Relaxed point defects in AgVCs2TeS3 (Cc)

Each is one defect in a periodic cell, named by the atoms that it adds and removes. Nearby atoms may have rearranged, and its site needn't be the most stable one. Unless it was free, the lattice is the bulk crystal's, which may come from another functional.

One Ag vacancy (Ag7Cs16S24Te8V8, net moment 1 μB), relaxed in r2SCAN:
63
Lattice="11.8663 0 -0.3614 -13.0871 0 12.9283 23.7326 -14.6979 -0.7228" pbc="T T T"
Cs 24.94 -9.219 0.668
Cs 19.067 -9.071 0.827
S 31.251 -14.342 1.118
Cs 10.441 -1.655 1.138
S 25.408 -14.676 1.185
S 27.442 -11.795 1.208
S 21.491 -11.553 1.212
Cs 4.693 -1.834 1.214
S 6.708 -4.782 1.529
S 12.619 -4.531 1.495
S 16.085 -7.171 1.607
S 10.258 -7.09 1.737
Ag 29.432 -12.981 2.278
V 26.498 -13.335 2.381
V 20.599 -12.887 2.554
V 17.466 -5.863 2.65
Ag 14.501 -5.615 2.798
V 11.546 -5.768 2.872
Ag 8.556 -5.715 2.98
S 27.851 -14.445 3.644
S 22.203 -13.916 3.59
Te 24.66 -12.27 3.83
S 12.82 -7.01 4.104
Te 19.236 -11.565 4.281
S 6.835 -7.095 4.283
Te 10.272 -4.193 4.455
Te 4.48 -4.123 4.521
Cs 15.948 -9.22 4.611
Cs 10.096 -9.037 4.795
Cs 7.39 -1.49 4.968
Cs 1.355 -1.774 5.094
Cs 21.571 -12.885 7.047
Cs 15.509 -12.887 7.22
Cs 12.536 -5.482 7.348
Cs 6.583 -5.458 7.492
S 17.894 -10.203 7.569
S 11.993 -10.124 7.662
S 15.549 -7.611 7.74
S 9.607 -7.572 7.954
S 3.143 -2.881 8.109
S 0.762 -0.309 8.241
S -2.821 -2.832 8.302
S -5.164 -0.229 8.481
Ag 13.855 -9.02 8.95
Ag 7.92 -9.026 9.124
V 10.914 -8.895 9.064
V 4.971 -8.906 9.272
V 2.069 -1.565 9.429
Ag -0.923 -1.684 9.51
V -3.87 -1.519 9.646
Ag -6.853 -1.672 9.662
S 12.18 -7.658 10.303
S 6.258 -7.636 10.455
Te 15.57 -10.414 10.556
Te 9.672 -10.469 10.652
S -2.573 -0.233 10.798
Cs 18.433 -12.911 10.861
S -8.525 -0.246 10.935
Cs 12.502 -12.994 11.074
Te 0.822 -3.033 11.119
Cs 3.473 -5.745 11.312
Te -5.129 -2.998 11.319
Cs -2.393 -5.626 11.485
